Relaxed structures: P21/m HfSe3(001) on Pn-3m Cu2O(110)

4 cells of HfSe3(001) on 3 of Cu2O(110), with [010] along [1-11]; the film is strained by −1.4% and −3.4% in the plane and +2.0% along its normal. The learned potential PET-MAD placed the film on the substrate, for up to three pairs of terminations. DFT then relaxed up to 6 Å on each side of the interface, with the rest of the substrate held and the rest of the film rigid, and the same atoms of each slab alone.

The interface (96 Cu, 24 Hf, 48 O and 72 Se atoms), relaxed in r2SCAN+rVV10:
240
Lattice="4.2398 5.996 0 -8.4796 5.996 0 0 0 64" pbc="T T F"
Cu -2.422 3.002 6.971
Cu 1.818 3.002 6.971
Cu -2.422 8.998 6.971
O -4.191 3.002 7.624
O 0.049 3.002 7.624
O -4.191 8.998 7.624
O -6.235 6.001 7.653
O -1.995 6.001 7.653
O 2.245 6.001 7.653
Cu -0.877 1.411 7.782
Cu -5.115 4.595 7.786
Cu -0.875 4.595 7.786
Cu -5.117 7.407 7.782
Cu -0.877 7.407 7.782
Cu -5.115 10.591 7.786
Cu -7.337 6.001 9.1
Cu -3.097 6.001 9.1
Cu 1.143 6.001 9.1
Cu -3.316 2.997 9.287
Cu 0.923 2.997 9.287
Cu -3.316 8.993 9.287
Cu -1 1.518 10.643
Cu -5.236 4.486 10.638
Cu -0.996 4.486 10.638
O -8.429 6.001 10.6
O -4.189 6.001 10.6
O 0.05 6.001 10.6
Cu -5.24 7.514 10.643
Cu -1 7.514 10.643
Cu -5.236 10.482 10.638
O -2.087 3.004 10.666
O -6.327 9 10.666
O -2.087 9 10.666
Cu -3.18 2.998 12.122
Cu 1.06 2.998 12.122
Cu -7.42 5.996 12.122
Cu -3.18 5.996 12.122
Cu 1.06 5.996 12.122
Cu -3.18 8.994 12.122
Cu -1.06 1.499 13.621
O -4.24 2.998 13.621
O 0 2.998 13.621
Cu -5.3 4.497 13.621
Cu -1.06 4.497 13.621
Cu 3.18 4.497 13.621
O -6.36 5.996 13.621
O -2.12 5.996 13.621
O 2.12 5.996 13.621
Cu -5.3 7.495 13.621
Cu -1.06 7.495 13.621
O -4.24 8.994 13.621
Cu -3.18 2.998 15.12
Cu 1.06 2.998 15.12
Cu -7.42 5.996 15.12
Cu -3.18 5.996 15.12
Cu 1.06 5.996 15.12
Cu -3.18 8.994 15.12
O 0 0 16.619
Cu -1.06 1.499 16.619
O -2.12 2.998 16.619
O 2.12 2.998 16.619
Cu -5.3 4.497 16.619
Cu -1.06 4.497 16.619
Cu 3.18 4.497 16.619
O -4.24 5.996 16.619
O 0 5.996 16.619
Cu -5.3 7.495 16.619
Cu -1.06 7.495 16.619
O -2.12 8.994 16.619
Cu -3.18 2.998 18.118
Cu 1.06 2.998 18.118
Cu -7.42 5.996 18.118
Cu -3.18 5.996 18.118
Cu 1.06 5.996 18.118
Cu -3.18 8.994 18.118
Cu -1.06 1.499 19.617
O -4.24 2.998 19.617
O 0 2.998 19.617
Cu -5.3 4.497 19.617
Cu -1.06 4.497 19.617
Cu 3.18 4.497 19.617
O -6.36 5.996 19.617
O -2.12 5.996 19.617
O 2.12 5.996 19.617
Cu -5.3 7.495 19.617
Cu -1.06 7.495 19.617
O -4.24 8.994 19.617
Cu -3.18 2.998 21.116
Cu 1.06 2.998 21.116
Cu -7.42 5.996 21.116
Cu -3.18 5.996 21.116
Cu 1.06 5.996 21.116
Cu -3.18 8.994 21.116
O 0 0 22.615
Cu -1.06 1.499 22.615
O -2.12 2.998 22.615
O 2.12 2.998 22.615
Cu -5.3 4.497 22.615
Cu -1.06 4.497 22.615
Cu 3.18 4.497 22.615
O -4.24 5.996 22.615
O 0 5.996 22.615
Cu -5.3 7.495 22.615
Cu -1.06 7.495 22.615
O -2.12 8.994 22.615
Cu -3.18 2.998 24.114
Cu 1.06 2.998 24.114
Cu -7.42 5.996 24.114
Cu -3.18 5.996 24.114
Cu 1.06 5.996 24.114
Cu -3.18 8.994 24.114
Cu -1.041 1.52 25.607
O 0.034 3.007 25.629
Cu -5.286 4.468 25.597
Cu -1.048 4.489 25.6
O -6.316 5.99 25.567
O -2.13 5.972 25.608
O 2.132 6.022 25.591
Cu -5.271 7.505 25.575
Cu -1.064 7.468 25.601
O -4.223 9.016 25.61
O 0.007 8.958 25.604
Cu -5.277 10.521 25.594
Cu 0.987 5.987 27.04
Cu -3.223 2.961 27.145
Cu 1.17 3.073 27.082
Cu -3.273 5.945 27.057
Cu -7.386 6.067 27.06
Cu -3.186 8.934 27.136
Cu -5.431 4.356 28.445
Cu -5.291 7.523 28.416
Cu -5.203 10.611 28.445
Cu -1.145 1.569 28.471
Cu -1.188 4.434 28.491
O -4.403 5.892 28.508
O -0.074 5.9 28.547
Cu -1.182 7.378 28.519
O -6.206 9.101 28.514
O 0.057 0.17 28.561
O -2.21 8.86 28.649
O -2.258 2.986 28.674
Cu 1.486 5.938 29.622
Cu -2.985 5.641 29.773
Cu -7.267 6.843 29.924
Se 0.345 3.473 31.548
Se 0.191 8.099 31.51
Se 2.387 6.492 31.647
Se -6.077 8.006 31.555
Se -4.012 11.01 31.586
Se -1.766 5.021 31.66
Se -3.928 6.564 31.733
Se -1.78 9.554 31.699
Hf 0.302 1.269 33.178
Hf 2.393 4.25 33.202
Hf -3.93 4.279 33.209
Hf -1.796 7.302 33.206
Se -1.817 2.762 34.24
Se -3.951 8.773 34.25
Se -6.065 5.776 34.261
Se 0.299 5.768 34.252
Se 1.352 2.758 35.193
Se -2.869 5.78 35.207
Se 3.472 5.768 35.185
Se -0.75 8.779 35.215
Hf -0.762 4.27 36.234
Hf -5.002 7.268 36.234
Hf 1.358 7.268 36.234
Hf -2.882 10.266 36.234
Se -0.898 2.024 37.864
Se -2.722 3.515 37.883
Se -5.138 5.022 37.864
Se 1.222 5.022 37.864
Se -6.962 6.513 37.883
Se -0.602 6.513 37.883
Se -3.018 8.02 37.864
Se -4.842 9.511 37.883
Se 1.425 2.835 41.181
Se -1.003 4.332 41.18
Se -2.814 5.833 41.181
Se 3.545 5.833 41.181
Se -5.242 7.329 41.18
Se 1.117 7.329 41.18
Se -0.694 8.831 41.181
Se -3.123 10.327 41.18
Hf -2.967 3.58 42.825
Hf -7.206 6.578 42.825
Hf -0.847 6.578 42.825
Hf -5.086 9.576 42.825
Se -0.849 2.085 43.843
Se -5.089 5.083 43.843
Se 1.271 5.083 43.843
Se -2.969 8.081 43.843
Se -1.91 5.082 44.813
Se -6.15 8.08 44.813
Se 0.21 8.08 44.813
Se -4.03 11.078 44.813
Hf 0.209 3.583 45.834
Hf -4.031 6.581 45.834
Hf 2.329 6.581 45.834
Hf -1.911 9.579 45.834
Se 0.073 1.338 47.464
Se -1.751 2.829 47.483
Se -4.167 4.336 47.464
Se 2.193 4.336 47.464
Se -5.991 5.827 47.483
Se 0.369 5.827 47.483
Se -2.047 7.334 47.464
Se -3.871 8.825 47.483
Se -0.032 3.645 50.78
Se -1.844 5.146 50.782
Se -4.272 6.643 50.78
Se 2.088 6.643 50.78
Se -6.083 8.144 50.782
Se 0.276 8.144 50.782
Se -2.152 9.641 50.78
Se -3.964 11.142 50.782
Hf -1.996 2.894 52.426
Hf -6.236 5.892 52.426
Hf 0.124 5.892 52.426
Hf -4.116 8.89 52.426
Se 0.123 1.398 53.449
Se -4.117 4.396 53.449
Se 2.243 4.396 53.449
Se -1.997 7.394 53.449
Se -0.937 4.394 54.409
Se -5.176 7.392 54.409
Se 1.183 7.392 54.409
Se -3.056 10.39 54.409
Hf 1.185 2.894 55.45
Hf -3.055 5.893 55.45
Hf 3.305 5.893 55.45
Hf -0.935 8.89 55.45
Se -0.842 2.076 57.067
Se -3.135 3.712 57.059
Se -5.082 5.074 57.067
Se 1.277 5.074 57.067
Se -7.375 6.71 57.059
Se -1.015 6.71 57.059
Se -2.962 8.072 57.067
Se -5.255 9.708 57.059

The strained slab of P21/m HfSe3(001) alone (24 Hf and 72 Se atoms), relaxed in r2SCAN+rVV10:
96
Lattice="4.2398 5.996 0 -8.4796 5.996 0 0 0 40.32" pbc="T T F"
Se 0.408 3.445 7.424
Se -1.891 5.071 7.411
Se -3.832 6.443 7.424
Se 2.53 6.441 7.42
Se -6.131 8.069 7.411
Se 0.231 8.067 7.415
Se -1.71 9.439 7.42
Se -4.009 11.065 7.415
Hf 0.322 1.257 9.05
Hf -3.918 4.255 9.05
Hf 2.442 4.255 9.05
Hf -1.798 7.253 9.05
Se -1.799 2.756 10.076
Se -6.038 5.754 10.076
Se 0.321 5.754 10.077
Se -3.919 8.752 10.076
Se 1.381 2.756 11.041
Se -2.858 5.754 11.041
Se 3.501 5.754 11.041
Se -0.739 8.752 11.041
Hf -0.74 4.254 12.066
Hf -4.98 7.252 12.066
Hf 1.38 7.252 12.066
Hf -2.86 10.25 12.066
Se -0.876 2.008 13.695
Se -2.7 3.499 13.715
Se -5.116 5.006 13.695
Se 1.244 5.006 13.695
Se -6.94 6.497 13.715
Se -0.58 6.497 13.715
Se -2.996 8.004 13.695
Se -4.82 9.495 13.715
Se 1.447 2.819 17.013
Se -0.981 4.316 17.012
Se -2.793 5.817 17.013
Se 3.567 5.817 17.013
Se -5.221 7.314 17.012
Se 1.139 7.314 17.012
Se -0.673 8.815 17.013
Se -3.101 10.312 17.012
Hf -2.945 3.565 18.657
Hf -7.185 6.563 18.657
Hf -0.825 6.563 18.657
Hf -5.065 9.561 18.657
Se -0.827 2.07 19.674
Se -5.067 5.068 19.674
Se 1.292 5.068 19.674
Se -2.947 8.066 19.674
Se -1.888 5.066 20.644
Se -6.128 8.064 20.644
Se 0.232 8.064 20.644
Se -4.008 11.062 20.644
Hf 0.231 3.568 21.666
Hf -4.009 6.566 21.666
Hf 2.35 6.566 21.666
Hf -1.889 9.563 21.666
Se 0.095 1.322 23.295
Se -1.729 2.813 23.315
Se -4.145 4.32 23.295
Se 2.215 4.32 23.295
Se -5.969 5.811 23.315
Se 0.391 5.811 23.315
Se -2.025 7.318 23.295
Se -3.849 8.809 23.315
Se -0.01 3.629 26.611
Se -1.822 5.131 26.613
Se -4.25 6.627 26.611
Se 2.11 6.627 26.611
Se -6.062 8.129 26.613
Se 0.298 8.129 26.613
Se -2.13 9.625 26.611
Se -3.942 11.127 26.613
Hf -1.974 2.878 28.257
Hf -6.214 5.876 28.257
Hf 0.146 5.876 28.257
Hf -4.094 8.874 28.257
Se 0.145 1.382 29.281
Se -4.095 4.38 29.281
Se 2.265 4.38 29.281
Se -1.975 7.378 29.281
Se -0.915 4.378 30.24
Se -5.155 7.376 30.24
Se 1.205 7.376 30.24
Se -3.035 10.374 30.24
Hf 1.207 2.879 31.281
Hf -3.033 5.877 31.281
Hf 3.327 5.877 31.281
Hf -0.913 8.875 31.281
Se -0.821 2.061 32.898
Se -3.113 3.696 32.89
Se -5.06 5.059 32.898
Se 1.299 5.059 32.898
Se -7.353 6.694 32.89
Se -0.993 6.694 32.89
Se -2.941 8.056 32.898
Se -5.233 9.692 32.89
